Relaxed structures: Pm-3m YPt3(110) on Cmcm CaPtO3(110)

3 cells of YPt3(110) on 2 of CaPtO3(110), with [1-11] along [001]; the film is strained by +3.9% and +3.2% in the plane and −2.3% along its normal. The learned potential PET-MAD placed the film on the substrate, for up to three pairs of terminations. DFT then relaxed up to 6 Å on each side of the interface, with the rest of the substrate held and the rest of the film rigid, and the same atoms of each slab alone.

The interface (32 Ca, 96 O, 68 Pt and 12 Y atoms), relaxed in r2SCAN+rVV10:
208
Lattice="0 7.3569 0 -10.3379 0 0 0 0 48" pbc="T T F"
O -9.605 0.928 6.644
O -4.436 0.928 6.644
O -7.191 4.321 7.2
O -2.022 4.321 7.2
Ca -6.016 2.398 7.313
Ca -0.847 2.398 7.313
O -9.485 5.71 7.898
O -4.316 5.71 7.898
Pt -8.913 0.264 8.263
Pt -3.744 0.264 8.263
Pt -8.693 3.95 8.328
Pt -3.524 3.95 8.328
O -7.96 2.01 8.437
O -2.792 2.01 8.437
Ca -6.332 5.598 8.919
Ca -1.163 5.598 8.919
O -5.327 3.416 9.392
O -0.158 3.416 9.392
O -5.32 0.347 9.469
O -0.151 0.347 9.469
O -8.115 3.99 10.232
O -2.946 3.99 10.232
O -8.075 7.033 10.163
O -2.906 7.033 10.163
Ca -6.946 1.832 10.501
Ca -1.777 1.832 10.501
O -5.365 5.515 11.029
O -0.196 5.515 11.029
Pt -9.793 3.674 11.301
Pt -4.623 3.674 11.301
Pt -9.754 7.351 11.311
Pt -4.585 7.351 11.311
O -8.997 1.837 11.537
O -3.828 1.837 11.537
Ca -7.418 5.553 12.01
Ca -2.249 5.553 12.01
O -6.296 0.347 12.404
O -1.127 0.347 12.404
O -6.296 3.331 12.404
O -1.127 3.331 12.404
O -9.044 4.026 13.176
O -3.875 4.026 13.176
O -9.044 7.009 13.176
O -3.875 7.009 13.176
Ca -7.898 1.839 13.542
Ca -2.729 1.839 13.542
O -6.342 5.518 14.038
O -1.173 5.518 14.038
Pt -5.563 0 14.287
Pt -0.394 0 14.287
Pt -5.563 3.679 14.287
Pt -0.394 3.679 14.287
O -9.953 1.839 14.535
O -4.784 1.839 14.535
Ca -8.398 5.518 15.031
Ca -3.228 5.518 15.031
O -7.251 0.347 15.397
O -2.082 0.347 15.397
O -7.251 3.331 15.397
O -2.082 3.331 15.397
O -9.999 4.026 16.169
O -4.83 4.026 16.169
O -9.999 7.009 16.169
O -4.83 7.009 16.169
Ca -8.853 1.839 16.535
Ca -3.684 1.839 16.535
O -7.297 5.518 17.031
O -2.128 5.518 17.031
Pt -6.518 0 17.28
Pt -1.349 0 17.28
Pt -6.518 3.679 17.28
Pt -1.349 3.679 17.28
O -5.739 1.839 17.529
O -0.57 1.839 17.529
Ca -9.352 5.518 18.025
Ca -4.184 5.518 18.025
O -8.206 0.347 18.39
O -3.037 0.347 18.39
O -8.206 3.331 18.39
O -3.037 3.331 18.39
O -5.785 4.026 19.163
O -0.616 4.026 19.163
O -5.785 7.009 19.163
O -0.616 7.009 19.163
Ca -9.808 1.839 19.529
Ca -4.639 1.839 19.529
O -8.252 5.518 20.025
O -3.083 5.518 20.025
Pt -7.473 0 20.273
Pt -2.304 0 20.273
Pt -7.473 3.679 20.273
Pt -2.304 3.679 20.273
O -6.694 1.839 20.522
O -1.525 1.839 20.522
Ca -10.307 5.518 21.018
Ca -5.138 5.518 21.018
O -9.161 0.347 21.384
O -3.992 0.347 21.384
O -9.161 3.331 21.384
O -3.992 3.331 21.384
O -6.74 4.026 22.156
O -1.571 4.026 22.156
O -6.74 7.009 22.156
O -1.571 7.009 22.156
Ca -5.594 1.839 22.522
Ca -0.425 1.839 22.522
O -9.207 5.518 23.018
O -4.038 5.518 23.018
Pt -8.428 0 23.267
Pt -3.259 0 23.267
Pt -8.428 3.679 23.267
Pt -3.259 3.679 23.267
O -7.649 1.839 23.515
O -2.48 1.839 23.515
Ca -6.093 5.518 24.011
Ca -0.925 5.518 24.011
O -10.116 0.347 24.377
O -4.947 0.347 24.377
O -10.116 3.331 24.377
O -4.947 3.331 24.377
O -7.712 4.022 25.138
O -2.537 4.032 25.145
O -7.712 6.993 25.134
O -2.492 7 25.13
Ca -6.524 1.809 25.472
Ca -1.381 1.813 25.499
O -10.15 5.505 26.03
O -4.965 5.515 25.99
Pt -9.415 3.652 26.242
Pt -4.233 3.669 26.263
Pt -9.369 7.334 26.29
Pt -4.159 7.341 26.253
O -8.625 1.822 26.415
O -3.43 1.837 26.512
Ca -7.022 5.486 26.909
Ca -1.795 5.462 27.035
O -5.953 3.271 27.248
O -5.82 0.355 27.333
O -0.803 3.286 27.258
O -0.648 0.33 27.537
O -3.242 6.978 28.012
O -8.695 3.922 28.134
O -8.486 6.949 28.086
O -3.565 4.001 28.194
Ca -7.547 1.817 28.323
Ca -2.351 1.797 28.462
O -5.963 5.486 28.921
Pt -5.368 0.025 29.27
O -0.782 5.489 29.303
Pt -10.29 3.587 29.361
Pt -5.213 3.633 29.377
Pt -10.253 0.012 29.455
O -4.454 1.793 29.749
O -9.432 1.799 29.76
Ca -7.898 5.197 29.811
Ca -3.121 5.671 29.766
O -6.936 2.83 30.334
O -1.662 3.393 30.488
O -9.036 6.817 31.057
O -5.159 6.893 31.223
Y -7.025 0.757 31.453
Y -3.393 2.631 31.54
Y -0.36 5.217 31.587
Pt -1.775 0.259 31.651
Pt -8.792 3.027 31.679
Pt -5.32 4.865 31.897
Pt -4.278 0.299 33.135
Pt -9.403 0.143 33.193
Pt -5.948 2.704 33.237
Pt -0.76 2.736 33.153
Pt -7.808 5.112 33.197
Pt -2.738 5.193 33.167
Pt -6.862 0.201 34.442
Y -1.69 0.252 34.495
Y -8.601 2.655 34.528
Pt -3.376 2.699 34.459
Pt -0.034 5.127 34.511
Y -5.196 5.157 34.628
Pt -9.485 0.231 35.915
Pt -4.283 0.27 35.9
Pt -0.875 2.698 35.933
Pt -2.571 5.125 35.943
Pt -6.016 2.647 35.971
Pt -7.786 5.152 35.96
Pt -1.732 0.23 37.34
Pt -8.624 2.682 37.34
Pt -5.178 5.135 37.34
Y -6.901 0.229 37.352
Y -3.455 2.681 37.352
Y -0.009 5.133 37.352
Pt -4.299 0.2 38.676
Pt -9.505 0.257 38.678
Pt -6.059 2.709 38.678
Pt -0.853 2.653 38.676
Pt -7.745 5.105 38.676
Pt -2.613 5.162 38.678
Pt -6.91 0.233 40.171
Pt -3.464 2.686 40.171
Pt -0.018 5.138 40.171
Y -1.738 0.232 40.266
Y -8.63 2.685 40.266
Y -5.184 5.137 40.266
Pt -9.445 0.163 41.346
Pt -4.382 0.31 41.343
Pt -5.999 2.616 41.346
Pt -0.936 2.762 41.343
Pt -2.553 5.068 41.346
Pt -7.828 5.215 41.343

The strained slab of Pm-3m YPt3(110) alone (36 Pt and 12 Y atoms), relaxed in r2SCAN+rVV10:
48
Lattice="0 7.3569 0 -10.3379 0 0 0 0 23.04" pbc="T T F"
Y -6.89 0.227 6.729
Y -3.444 2.679 6.729
Y -10.336 5.131 6.729
Pt -1.718 0.225 6.903
Pt -8.61 2.677 6.903
Pt -5.164 5.129 6.903
Pt -9.464 0.211 7.984
Pt -4.312 0.238 7.983
Pt -6.018 2.664 7.984
Pt -0.866 2.691 7.983
Pt -7.758 5.143 7.983
Pt -2.572 5.116 7.984
Pt -6.888 0.226 9.457
Pt -3.442 2.678 9.457
Pt -10.334 5.13 9.457
Y -1.719 0.226 9.552
Y -8.611 2.678 9.552
Y -5.165 5.13 9.552
Pt -9.45 0.203 10.9
Pt -4.325 0.248 10.899
Pt -6.003 2.656 10.9
Pt -0.879 2.7 10.899
Pt -2.558 5.108 10.9
Pt -7.771 5.153 10.899
Y -6.888 0.225 12.331
Pt -1.719 0.226 12.319
Pt -8.611 2.679 12.319
Y -3.442 2.677 12.331
Y -10.333 5.13 12.331
Pt -5.165 5.131 12.319
Pt -4.285 0.197 13.655
Pt -9.492 0.254 13.657
Pt -0.84 2.649 13.655
Pt -6.046 2.706 13.657
Pt -7.731 5.101 13.655
Pt -2.6 5.158 13.657
Pt -6.896 0.23 15.15
Y -1.725 0.229 15.245
Y -8.617 2.681 15.245
Pt -3.45 2.682 15.15
Y -5.171 5.133 15.245
Pt -0.004 5.134 15.15
Pt -9.432 0.16 16.325
Pt -4.368 0.306 16.322
Pt -5.986 2.612 16.325
Pt -0.922 2.759 16.322
Pt -2.54 5.064 16.325
Pt -7.814 5.211 16.322

The interface (32 Ca, 96 O, 68 Pt and 12 Y atoms), relaxed in r2SCAN+rVV10:
208
Lattice="0 7.3569 0 -10.3379 0 0 0 0 48" pbc="T T F"
O -7.044 3.848 6.827
O -1.875 3.848 6.827
O -7.042 7.208 6.827
O -1.873 7.208 6.827
Ca -5.908 1.849 7.249
Ca -0.739 1.849 7.249
O -9.153 5.524 7.543
O -3.984 5.524 7.543
Pt -8.517 3.723 8.004
Pt -3.348 3.723 8.004
Pt -8.515 7.325 8.003
Pt -3.346 7.325 8.003
O -7.856 1.846 8.3
O -2.688 1.846 8.3
Ca -6.093 5.526 8.272
Ca -0.924 5.526 8.272
O -5.223 0.323 9.045
O -0.054 0.323 9.045
O -5.221 3.361 9.044
O -0.052 3.361 9.044
O -8.089 3.976 9.926
O -2.92 3.976 9.926
O -8.092 7.058 9.925
O -2.923 7.058 9.925
Ca -6.867 1.84 10.287
Ca -1.698 1.84 10.287
O -5.356 5.518 10.598
O -0.187 5.518 10.598
Pt -9.776 3.679 10.961
Pt -4.607 3.679 10.961
Pt -9.777 7.355 10.96
Pt -4.607 7.355 10.96
O -9.006 1.838 11.236
O -3.837 1.838 11.236
Ca -7.371 5.518 11.657
Ca -2.202 5.518 11.657
O -6.296 0.347 12.076
O -1.127 0.347 12.076
O -6.296 3.331 12.076
O -1.127 3.331 12.076
O -9.044 4.026 12.849
O -3.875 4.026 12.849
O -9.044 7.009 12.849
O -3.875 7.009 12.849
Ca -7.898 1.839 13.214
Ca -2.729 1.839 13.214
O -6.342 5.518 13.71
O -1.173 5.518 13.71
Pt -5.563 0 13.959
Pt -0.394 0 13.959
Pt -5.563 3.679 13.959
Pt -0.394 3.679 13.959
O -9.953 1.839 14.208
O -4.784 1.839 14.208
Ca -8.398 5.518 14.704
Ca -3.228 5.518 14.704
O -7.251 0.347 15.069
O -2.082 0.347 15.069
O -7.251 3.331 15.069
O -2.082 3.331 15.069
O -9.999 4.026 15.842
O -4.83 4.026 15.842
O -9.999 7.009 15.842
O -4.83 7.009 15.842
Ca -8.853 1.839 16.208
Ca -3.684 1.839 16.208
O -7.297 5.518 16.704
O -2.128 5.518 16.704
Pt -6.518 0 16.952
Pt -1.349 0 16.952
Pt -6.518 3.679 16.952
Pt -1.349 3.679 16.952
O -5.739 1.839 17.201
O -0.57 1.839 17.201
Ca -9.352 5.518 17.697
Ca -4.184 5.518 17.697
O -8.206 0.347 18.063
O -3.037 0.347 18.063
O -8.206 3.331 18.063
O -3.037 3.331 18.063
O -5.785 4.026 18.835
O -0.616 4.026 18.835
O -5.785 7.009 18.835
O -0.616 7.009 18.835
Ca -9.808 1.839 19.201
Ca -4.639 1.839 19.201
O -8.252 5.518 19.697
O -3.083 5.518 19.697
Pt -7.473 0 19.946
Pt -2.304 0 19.946
Pt -7.473 3.679 19.946
Pt -2.304 3.679 19.946
O -6.694 1.839 20.194
O -1.525 1.839 20.194
Ca -10.307 5.518 20.691
Ca -5.138 5.518 20.691
O -9.161 0.347 21.056
O -3.992 0.347 21.056
O -9.161 3.331 21.056
O -3.992 3.331 21.056
O -6.74 4.026 21.829
O -1.571 4.026 21.829
O -6.74 7.009 21.829
O -1.571 7.009 21.829
Ca -5.594 1.839 22.194
Ca -0.425 1.839 22.194
O -9.207 5.518 22.691
O -4.038 5.518 22.691
Pt -8.428 0 22.939
Pt -3.259 0 22.939
Pt -8.428 3.679 22.939
Pt -3.259 3.679 22.939
O -7.649 1.839 23.188
O -2.48 1.839 23.188
Ca -6.093 5.518 23.684
Ca -0.925 5.518 23.684
O -10.116 0.347 24.05
O -4.947 0.347 24.05
O -10.116 3.331 24.05
O -4.947 3.331 24.05
O -7.699 4.033 24.802
O -2.519 4.039 24.804
O -7.694 6.996 24.829
O -2.55 7.017 24.811
Ca -6.578 1.832 25.183
Ca -1.39 1.843 25.167
O -10.14 5.512 25.648
O -4.988 5.532 25.676
Pt -4.226 0.015 25.936
Pt -9.376 3.672 25.933
Pt -4.229 3.688 25.904
Pt -9.401 -0.001 25.955
O -8.627 1.831 26.238
O -3.459 1.854 26.163
Ca -6.991 5.509 26.643
Ca -1.856 5.531 26.578
O -0.779 0.378 26.926
O -5.98 3.35 26.854
O -5.917 0.312 27.048
O -0.712 3.314 26.977
O -3.445 4.08 27.726
O -8.609 3.988 27.844
O -3.471 7.037 27.82
O -8.675 7.038 27.89
Ca -2.254 1.851 28.091
Ca -7.5 1.915 28.199
O -0.625 5.53 28.511
Pt -5.057 0.105 29.021
Pt -4.969 3.698 28.981
O -4.222 1.896 29.14
Pt -10.279 3.755 29.051
O -5.803 5.57 29.106
Pt -10.302 7.285 29.14
Ca -8 5.409 29.448
Ca -2.649 5.579 29.485
O -9.697 1.831 29.808
O -1.754 3.538 29.844
O -6.817 0.54 30.031
O -1.779 0.417 30.059
O -6.581 3.392 30.189
Y -8.536 0.734 31.368
Pt -5.811 1.931 31.442
Y -1.459 2.168 31.353
Y -5.42 4.922 31.415
Pt -10.063 5.255 31.448
Pt -3.734 0.036 31.487
Pt -2.539 5.215 32.902
Pt -0.69 0.001 33.006
Pt -3.944 2.839 32.976
Pt -9.38 2.943 32.961
Pt -7.819 5.244 32.954
Pt -5.965 7.29 33.047
Y -6.726 2.667 34.168
Y -3.363 0.219 34.34
Pt -8.495 0.345 34.271
Pt -1.581 2.623 34.287
Y -10.306 5.12 34.411
Pt -5.092 5.056 34.354
Pt -9.342 2.649 35.74
Pt -4.203 2.669 35.749
Pt -7.626 5.107 35.737
Pt -2.517 5.097 35.741
Pt -5.969 0.243 35.766
Pt -0.752 0.271 35.754
Pt -3.341 0.224 37.142
Pt -6.787 2.676 37.142
Pt -10.233 5.129 37.142
Y -8.511 0.223 37.154
Y -1.619 2.675 37.154
Y -5.064 5.127 37.154
Pt -0.775 0.195 38.478
Pt -5.906 0.251 38.48
Pt -4.221 2.647 38.478
Pt -9.352 2.704 38.48
Pt -7.667 5.099 38.478
Pt -2.46 5.156 38.48
Pt -8.502 0.228 39.973
Pt -1.61 2.68 39.973
Pt -5.056 5.132 39.973
Y -3.335 0.227 40.068
Y -6.781 2.679 40.068
Y -10.227 5.131 40.068
Pt -5.966 0.158 41.147
Pt -0.692 0.304 41.145
Pt -9.412 2.61 41.147
Pt -4.138 2.757 41.145
Pt -2.52 5.062 41.147
Pt -7.584 5.209 41.145

The interface (32 Ca, 96 O, 68 Pt and 12 Y atoms), relaxed in r2SCAN+rVV10:
208
Lattice="0 7.3569 0 -10.3379 0 0 0 0 48" pbc="T T F"
O -7.044 3.848 6.864
O -1.875 3.848 6.864
O -7.042 7.208 6.864
O -1.873 7.208 6.864
Ca -5.908 1.849 7.287
Ca -0.739 1.849 7.287
O -9.153 5.524 7.58
O -3.984 5.524 7.58
Pt -8.517 3.723 8.042
Pt -3.348 3.723 8.042
Pt -8.515 7.325 8.04
Pt -3.346 7.325 8.04
O -7.856 1.846 8.337
O -2.688 1.846 8.337
Ca -6.093 5.526 8.309
Ca -0.924 5.526 8.309
O -5.223 0.323 9.082
O -0.054 0.323 9.082
O -5.221 3.361 9.082
O -0.052 3.361 9.082
O -8.089 3.976 9.963
O -2.92 3.976 9.963
O -8.092 7.058 9.962
O -2.923 7.058 9.962
Ca -6.867 1.84 10.325
Ca -1.698 1.84 10.325
O -5.356 5.518 10.636
O -0.187 5.518 10.636
Pt -9.776 3.679 10.998
Pt -4.607 3.679 10.998
Pt -9.777 7.355 10.998
Pt -4.607 7.355 10.998
O -9.006 1.838 11.273
O -3.837 1.838 11.273
Ca -7.371 5.518 11.694
Ca -2.202 5.518 11.694
O -6.296 0.347 12.114
O -1.127 0.347 12.114
O -6.296 3.331 12.114
O -1.127 3.331 12.114
O -9.044 4.026 12.886
O -3.875 4.026 12.886
O -9.044 7.009 12.886
O -3.875 7.009 12.886
Ca -7.898 1.839 13.252
Ca -2.729 1.839 13.252
O -6.342 5.518 13.748
O -1.173 5.518 13.748
Pt -5.563 0 13.996
Pt -0.394 0 13.996
Pt -5.563 3.679 13.996
Pt -0.394 3.679 13.996
O -9.953 1.839 14.245
O -4.784 1.839 14.245
Ca -8.398 5.518 14.741
Ca -3.228 5.518 14.741
O -7.251 0.347 15.107
O -2.082 0.347 15.107
O -7.251 3.331 15.107
O -2.082 3.331 15.107
O -9.999 4.026 15.879
O -4.83 4.026 15.879
O -9.999 7.009 15.879
O -4.83 7.009 15.879
Ca -8.853 1.839 16.245
Ca -3.684 1.839 16.245
O -7.297 5.518 16.741
O -2.128 5.518 16.741
Pt -6.518 0 16.99
Pt -1.349 0 16.99
Pt -6.518 3.679 16.99
Pt -1.349 3.679 16.99
O -5.739 1.839 17.238
O -0.57 1.839 17.238
Ca -9.352 5.518 17.735
Ca -4.184 5.518 17.735
O -8.206 0.347 18.1
O -3.037 0.347 18.1
O -8.206 3.331 18.1
O -3.037 3.331 18.1
O -5.785 4.026 18.873
O -0.616 4.026 18.873
O -5.785 7.009 18.873
O -0.616 7.009 18.873
Ca -9.808 1.839 19.238
Ca -4.639 1.839 19.238
O -8.252 5.518 19.735
O -3.083 5.518 19.735
Pt -7.473 0 19.983
Pt -2.304 0 19.983
Pt -7.473 3.679 19.983
Pt -2.304 3.679 19.983
O -6.694 1.839 20.232
O -1.525 1.839 20.232
Ca -10.307 5.518 20.728
Ca -5.138 5.518 20.728
O -9.161 0.347 21.094
O -3.992 0.347 21.094
O -9.161 3.331 21.094
O -3.992 3.331 21.094
O -6.74 4.026 21.866
O -1.571 4.026 21.866
O -6.74 7.009 21.866
O -1.571 7.009 21.866
Ca -5.594 1.839 22.232
Ca -0.425 1.839 22.232
O -9.207 5.518 22.728
O -4.038 5.518 22.728
Pt -8.428 0 22.977
Pt -3.259 0 22.977
Pt -8.428 3.679 22.977
Pt -3.259 3.679 22.977
O -7.649 1.839 23.225
O -2.48 1.839 23.225
Ca -6.093 5.518 23.721
Ca -0.925 5.518 23.721
O -10.116 0.347 24.087
O -4.947 0.347 24.087
O -10.116 3.331 24.087
O -4.947 3.331 24.087
O -2.518 4.031 24.839
O -7.695 6.999 24.849
O -7.704 4.022 24.861
O -2.544 7.009 24.852
Ca -1.392 1.825 25.219
Ca -6.58 1.843 25.254
O -10.144 5.498 25.68
O -4.978 5.53 25.695
Pt -4.242 0.02 25.971
Pt -9.403 3.653 25.967
Pt -4.203 3.692 25.955
Pt -9.386 7.337 25.974
O -3.458 1.85 26.211
O -8.636 1.819 26.264
Ca -1.846 5.543 26.604
Ca -6.995 5.551 26.662
O -5.927 0.388 27.045
O -0.733 0.364 27.018
O -0.759 3.295 27.007
O -5.88 3.351 27.013
O -3.419 4.038 27.841
O -3.505 7.048 27.83
O -8.729 3.927 27.861
O -8.623 6.943 27.875
Ca -2.372 1.847 28.18
Ca -7.654 1.67 28.312
O -0.658 5.554 28.562
O -5.854 5.555 28.69
Pt -5.105 3.674 28.979
Pt -0.036 3.71 29.033
Pt -10.251 0.005 29.077
Pt -5.072 0.028 29.126
O -4.307 1.868 29.442
Ca -2.721 5.571 29.401
Ca -7.908 5.314 29.507
O -9.677 1.888 29.73
O -6.903 3.252 29.714
O -1.698 0.384 29.836
O -6.711 0.387 30.32
O -1.628 3.639 30.433
Pt -2.344 1.425 31.435
Pt -6.972 2.364 31.501
Pt -5.308 4.478 31.488
Pt -0.088 4.571 31.456
Pt -9.234 6.828 31.456
Pt -3.946 6.752 31.529
Y -9.831 2.01 32.126
Y -6.494 7.003 32.415
Y -2.778 4.216 32.514
Pt -8.006 4.482 32.715
Pt -4.586 1.959 32.815
Pt -1.264 6.764 32.81
Pt -7.257 1.919 34.099
Pt -2.008 1.946 34.086
Pt -0.33 4.397 34.142
Pt -5.473 4.477 34.14
Pt -8.898 6.898 34.126
Pt -3.74 6.753 34.162
Pt -9.8 1.977 35.353
Pt -2.875 4.391 35.448
Pt -6.329 6.876 35.423
Y -4.621 1.959 35.537
Y -8.057 4.421 35.525
Y -1.152 6.87 35.558
Pt -2.038 1.948 36.912
Pt -7.183 1.98 36.911
Pt -5.484 4.401 36.912
Pt -0.291 4.433 36.911
Pt -8.93 6.853 36.912
Pt -3.737 6.885 36.911
Y -9.781 1.965 38.285
Y -2.889 4.418 38.285
Y -6.335 6.87 38.285
Pt -4.609 1.965 38.382
Pt -8.055 4.418 38.382
Pt -1.163 6.87 38.382
Pt -7.187 1.975 39.861
Pt -2.035 1.955 39.861
Pt -5.481 4.407 39.861
Pt -0.295 4.428 39.861
Pt -8.927 6.859 39.861
Pt -3.741 6.88 39.861
Pt -9.779 1.963 40.947
Pt -2.887 4.415 40.947
Pt -6.333 6.867 40.947
Y -4.614 1.968 41.117
Y -8.06 4.42 41.117
Y -1.168 6.872 41.117

The strained slab of Pm-3m YPt3(110) alone (36 Pt and 12 Y atoms), relaxed in r2SCAN+rVV10:
48
Lattice="0 7.3569 0 -10.3379 0 0 0 0 23.04" pbc="T T F"
Pt -2.285 1.591 6.747
Pt -7.183 2.047 6.74
Pt -5.443 4.343 6.741
Pt -0.003 4.8 6.75
Pt -3.764 6.634 6.715
Pt -8.865 7.115 6.714
Y -9.867 2.113 7.78
Y -2.764 4.276 7.779
Y -6.316 6.872 7.835
Pt -4.662 1.944 7.968
Pt -7.967 4.442 7.967
Pt -1.146 6.872 7.996
Pt -1.994 1.93 9.385
Pt -7.198 1.952 9.389
Pt -5.436 4.434 9.39
Pt -0.304 4.454 9.385
Pt -3.76 6.818 9.366
Pt -8.874 6.923 9.365
Pt -9.766 1.98 10.681
Pt -2.871 4.403 10.681
Pt -6.319 6.87 10.723
Y -4.595 1.958 10.76
Y -8.043 4.425 10.76
Y -1.15 6.87 10.784
Pt -2.025 1.949 12.14
Pt -7.169 1.981 12.14
Pt -5.471 4.402 12.14
Pt -0.277 4.434 12.14
Pt -8.917 6.854 12.14
Pt -3.723 6.886 12.14
Y -9.767 1.966 13.513
Y -2.875 4.418 13.513
Y -6.321 6.871 13.513
Pt -4.595 1.966 13.61
Pt -8.041 4.419 13.61
Pt -1.149 6.871 13.61
Pt -7.174 1.976 15.089
Pt -2.022 1.956 15.089
Pt -5.468 4.408 15.089
Pt -0.282 4.429 15.089
Pt -8.914 6.861 15.089
Pt -3.728 6.881 15.089
Pt -9.765 1.964 16.175
Pt -2.874 4.416 16.175
Pt -6.32 6.868 16.175
Y -4.601 1.969 16.345
Y -8.046 4.421 16.345
Y -1.155 6.873 16.345
